Crystal record: K2MgGeS4 (I-42m)

K2MgGeS4 was built from K2MgGeSe4 (I-42m; itself a constructed crystal) by replacing Se by S.

The geometry is from r2SCAN (our DFT code, 500 eV cutoff) under symmetry constraints. Single-point runs followed with the hybrid HSE06 (our DFT code). Values from PBEsol (our DFT code) follow a separate relaxation.

Computing times, on virtual CPUs of a shared AMD EPYC server
Method | k-points | One run
r2SCAN (our DFT code) | 5×5×5 | 47 s on 1 CPU
PBEsol (our DFT code) | 5×5×5 | 25 s on 1 CPU
r2SCAN+rVV10 (VASP) | 5×5×5 | not given
MS-B86bl (VASP) | 5×5×5 | not given
DD-RSH-CAM (VASP) | 3×3×3 | not given
HSE06 (our DFT code) | 3×3×3 | 46 s on 1 CPU
One run is the wall time to compute the 8-atom cell from scratch, at fixed geometry with those k-points, plus any analysis of its bands, orbitals and charges, which differs between methods. One run of DD-RSH-CAM (VASP) leaves out the run for its permittivity.

The formation energy's elemental references include the S8 molecule.

data_K2MgGeS4
_symmetry_space_group_name_H-M 'I-42m'
_symmetry_Int_Tables_number 121
_cell_length_a 7.74
_cell_length_b 7.74
_cell_length_c 6.397
_cell_angle_alpha 90
_cell_angle_beta 90
_cell_angle_gamma 90
loop_
_atom_site_label
_atom_site_fract_x
_atom_site_fract_y
_atom_site_fract_z
Mg1 0 0 0
K1 0 0.5 0
Ge1 0 0 0.5
S1 0.3417 0.3417 0.2216

Mg has 4 S at 2.48 Å; Ge has 4 S at 2.24 Å.

Property | Method and value
Band gap (eV) | r2SCAN gives 3.36, HSE06 gives 4.08, PBEsol gives 2.78
Formation energy (eV/atom) | r2SCAN gives −1.249, PBEsol gives −1.074
Volume per atom (Å³) | r2SCAN gives 23.95, PBEsol gives 23.21
Mean static permittivity | r2SCAN gives 7.3, PBEsol gives 8.1
Bulk modulus (GPa) | PBEsol gives 28
Harmonic-mean electron mass (m_e) | r2SCAN gives 0.738, PBEsol gives 0.664

In r2SCAN the valence edge is mainly S p; the conduction edge is mainly S p and Ge s. MS-B86bl in the program VASP disagrees on the volume per atom, giving 25.85 Å³. The hybrid DD-RSH-CAM in the program VASP disagrees on the band gap, giving 5.19 eV.

At 0 K, r2SCAN finds no imaginary vibration at the zone centre.